Relaxed structures: Sr2VInAl2S8

In Sr2VInAl2S8, every Sr atom was replaced by Ca or Ba. Each began in the structure of Sr2VInAl2S8, and the atoms and the lattice relaxed within its symmetry.

Sr2VInAl2S8 (P-42m), spin-polarized, relaxed in r2SCAN+rVV10 (our DFT code):
{"group": "P-42m", "cell": {"a": 7.438, "c": 6.163}, "sites": [["Al", "1a", 0, 0, 0], ["Al", "1d", 0.5, 0.5, 0], ["In", "1c", 0, 0, 0.5], ["S", "4n", 0.1698, 0.1698, 0.2253], ["S", "4n", 0.3376, 0.3376, 0.7584], ["Sr", "2e", 0, 0.5, 0], ["V", "1b", 0.5, 0.5, 0.5]]}

Sr2VInAl2S8 (P-42m), spin-polarized, relaxed in LDA (SIESTA):
{"group": "P-42m", "cell": {"a": 7.25, "c": 6.077}, "sites": [["Al", "1a", 0, 0, 0], ["Al", "1d", 0.5, 0.5, 0], ["In", "1c", 0, 0, 0.5], ["S", "4n", 0.176, 0.176, 0.2258], ["S", "4n", 0.3333, 0.3333, 0.7538], ["Sr", "2e", 0, 0.5, 0], ["V", "1b", 0.5, 0.5, 0.5]]}

Ca2VInAl2S8 (P-42m), spin-polarized, relaxed in PBEsol (our DFT code):
{"group": "P-42m", "cell": {"a": 7.107, "c": 6.121}, "sites": [["Al", "1a", 0, 0, 0], ["Al", "1d", 0.5, 0.5, 0], ["Ca", "2e", 0, 0.5, 0], ["In", "1c", 0, 0, 0.5], ["S", "4n", 0.1788, 0.1788, 0.2236], ["S", "4n", 0.3301, 0.3301, 0.7572], ["V", "1b", 0.5, 0.5, 0.5]]}

Ca2VInAl2S8 (P-42m), spin-polarized, relaxed in r2SCAN (our DFT code):
{"group": "P-42m", "cell": {"a": 7.228, "c": 6.184}, "sites": [["Al", "1a", 0, 0, 0], ["Al", "1d", 0.5, 0.5, 0], ["Ca", "2e", 0, 0.5, 0], ["In", "1c", 0, 0, 0.5], ["S", "4n", 0.1744, 0.1744, 0.2232], ["S", "4n", 0.3331, 0.3331, 0.7604], ["V", "1b", 0.5, 0.5, 0.5]]}

Ca2VInAl2S8 (P-42m), spin-polarized, relaxed in r2SCAN+rVV10 (our DFT code):
{"group": "P-42m", "cell": {"a": 7.171, "c": 6.163}, "sites": [["Al", "1a", 0, 0, 0], ["Al", "1d", 0.5, 0.5, 0], ["Ca", "2e", 0, 0.5, 0], ["In", "1c", 0, 0, 0.5], ["S", "4n", 0.1759, 0.1759, 0.2239], ["S", "4n", 0.3315, 0.3315, 0.7598], ["V", "1b", 0.5, 0.5, 0.5]]}

Ba2VInAl2S8 (P-42m), spin-polarized, relaxed in PBEsol (our DFT code):
{"group": "P-42m", "cell": {"a": 7.695, "c": 6.122}, "sites": [["Al", "1a", 0, 0, 0], ["Al", "1d", 0.5, 0.5, 0], ["Ba", "2e", 0, 0.5, 0], ["In", "1c", 0, 0, 0.5], ["S", "4n", 0.1652, 0.1652, 0.226], ["S", "4n", 0.3434, 0.3434, 0.7547], ["V", "1b", 0.5, 0.5, 0.5]]}

Ba2VInAl2S8 (P-42m), spin-polarized, relaxed in r2SCAN (our DFT code):
{"group": "P-42m", "cell": {"a": 7.84, "c": 6.18}, "sites": [["Al", "1a", 0, 0, 0], ["Al", "1d", 0.5, 0.5, 0], ["Ba", "2e", 0, 0.5, 0], ["In", "1c", 0, 0, 0.5], ["S", "4n", 0.1612, 0.1612, 0.2254], ["S", "4n", 0.346, 0.346, 0.758], ["V", "1b", 0.5, 0.5, 0.5]]}

Ba2VInAl2S8 (P-42m), spin-polarized, relaxed in r2SCAN+rVV10 (our DFT code):
{"group": "P-42m", "cell": {"a": 7.767, "c": 6.155}, "sites": [["Al", "1a", 0, 0, 0], ["Al", "1d", 0.5, 0.5, 0], ["Ba", "2e", 0, 0.5, 0], ["In", "1c", 0, 0, 0.5], ["S", "4n", 0.1629, 0.1629, 0.2262], ["S", "4n", 0.3444, 0.3444, 0.7573], ["V", "1b", 0.5, 0.5, 0.5]]}

Ba2VInAl2S8 (P-42m), spin-polarized, relaxed in LDA (SIESTA):
{"group": "P-42m", "cell": {"a": 7.57, "c": 6.07}, "sites": [["Al", "1a", 0, 0, 0], ["Al", "1d", 0.5, 0.5, 0], ["Ba", "2e", 0, 0.5, 0], ["In", "1c", 0, 0, 0.5], ["S", "4n", 0.1688, 0.1688, 0.227], ["S", "4n", 0.3405, 0.3405, 0.7522], ["V", "1b", 0.5, 0.5, 0.5]]}

Ba2VInAl2S8 (P-42m), held on the lattice of Sr2VInAl2S8, spin-polarized, relaxed in HSE06 (our DFT code):
{"group": "P-42m", "cell": {"a": 7.509, "c": 6.188}, "sites": [["Al", "1a", 0, 0, 0], ["Al", "1d", 0.5, 0.5, 0], ["Ba", "2e", 0, 0.5, 0], ["In", "1c", 0, 0, 0.5], ["S", "4n", 0.1661, 0.1661, 0.2281], ["S", "4n", 0.3408, 0.3408, 0.757], ["V", "1b", 0.5, 0.5, 0.5]]}

Ba2VInAl2S8 (P-42m), held on the lattice of Sr2VInAl2S8, spin-polarized, relaxed in PBEsol (our DFT code):
{"group": "P-42m", "cell": {"a": 7.377, "c": 6.124}, "sites": [["Al", "1a", 0, 0, 0], ["Al", "1d", 0.5, 0.5, 0], ["Ba", "2e", 0, 0.5, 0], ["In", "1c", 0, 0, 0.5], ["S", "4n", 0.1707, 0.1707, 0.2293], ["S", "4n", 0.3378, 0.3378, 0.7525], ["V", "1b", 0.5, 0.5, 0.5]]}

Ba2VInAl2S8 (P-42m), held on the lattice of Sr2VInAl2S8, spin-polarized, relaxed in r2SCAN (our DFT code):
{"group": "P-42m", "cell": {"a": 7.503, "c": 6.185}, "sites": [["Al", "1a", 0, 0, 0], ["Al", "1d", 0.5, 0.5, 0], ["Ba", "2e", 0, 0.5, 0], ["In", "1c", 0, 0, 0.5], ["S", "4n", 0.1666, 0.1666, 0.2284], ["S", "4n", 0.3405, 0.3405, 0.7558], ["V", "1b", 0.5, 0.5, 0.5]]}

Ba2VInAl2S8 (P-42m), held on the lattice of Sr2VInAl2S8, spin-polarized, relaxed in r2SCAN+rVV10 (our DFT code):
{"group": "P-42m", "cell": {"a": 7.439, "c": 6.163}, "sites": [["Al", "1a", 0, 0, 0], ["Al", "1d", 0.5, 0.5, 0], ["Ba", "2e", 0, 0.5, 0], ["In", "1c", 0, 0, 0.5], ["S", "4n", 0.1682, 0.1682, 0.2294], ["S", "4n", 0.339, 0.339, 0.7549], ["V", "1b", 0.5, 0.5, 0.5]]}
